Relaxed structures: Fm-3m Co(111) on Im-3m W(111)

3 cells of Co(111) on 1 of W(111), with [11-2] along [10-1]; the film is strained by +4.2% and +4.2% in the plane and −4.6% along its normal. The learned potential PET-MAD placed the film on the substrate, for up to three pairs of terminations. DFT then relaxed up to 6 Å on each side of the interface, with the rest of the substrate held and the rest of the film rigid, and the same atoms of each slab alone.

The interface (Co18W13), relaxed in r2SCAN+rVV10:
31
Lattice="4.4673 0 0 -2.2336 3.8688 0 0 0 35.84" pbc="T T F"
W -2.229 3.865 6.941
W 2.24 1.286 7.672
W 0.004 2.573 8.459
W -2.23 3.867 9.429
W 2.237 1.288 10.345
W 0.002 2.579 11.255
W 0 0 12.178
W 2.237 1.288 13.114
W 0.001 2.579 13.992
W 0.002 0 14.931
W 2.24 1.288 15.878
W 0.007 2.577 16.68
W -2.233 3.868 17.644
Co 2.226 0.008 18.98
Co 1.124 1.941 18.984
Co 3.351 1.925 18.98
Co -0.003 0.005 20.477
Co 2.229 1.296 21.04
Co -0.006 2.586 21.016
Co 1.422 0.009 22.855
Co -0.718 1.25 22.855
Co 1.516 2.647 22.854
Co 2.981 0.028 24.826
Co 0.747 1.317 24.826
Co -1.486 2.607 24.826
Co 0.003 0.028 26.755
Co 2.236 1.317 26.755
Co 0.003 2.607 26.755
Co 1.492 0.028 28.685
Co -0.742 1.317 28.685
Co 1.492 2.607 28.685

The slab of Im-3m W(111) alone (W13), relaxed in r2SCAN+rVV10:
13
Lattice="4.4673 0 0 -2.2336 3.8688 0 0 0 24" pbc="T T F"
W -2.229 3.865 6.767
W 2.24 1.286 7.497
W 0.004 2.573 8.284
W -2.23 3.867 9.254
W 2.237 1.288 10.17
W 0.002 2.579 11.08
W 0 0 12.003
W 2.236 1.289 12.939
W -0.001 2.58 13.858
W 0 0 14.741
W 2.237 1.288 15.776
W -0.007 2.583 16.5
W 4.458 0.005 17.229

The strained slab of Fm-3m Co(111) alone (Co18), relaxed in r2SCAN+rVV10:
18
Lattice="4.4673 0 0 -2.2336 3.8688 0 0 0 23.04" pbc="T T F"
Co 2.963 0.001 6.645
Co 0.73 1.29 6.645
Co 2.963 2.58 6.645
Co 4.455 0.005 8.523
Co 2.221 1.295 8.523
Co -0.012 2.584 8.523
Co 1.478 0.007 10.519
Co 3.712 1.297 10.519
Co 1.478 2.586 10.519
Co 2.968 0.009 12.485
Co 0.734 1.298 12.485
Co 2.968 2.588 12.485
Co 4.457 0.009 14.415
Co 2.223 1.298 14.415
Co -0.01 2.588 14.415
Co 1.479 0.009 16.345
Co 3.712 1.298 16.345
Co 1.479 2.588 16.345
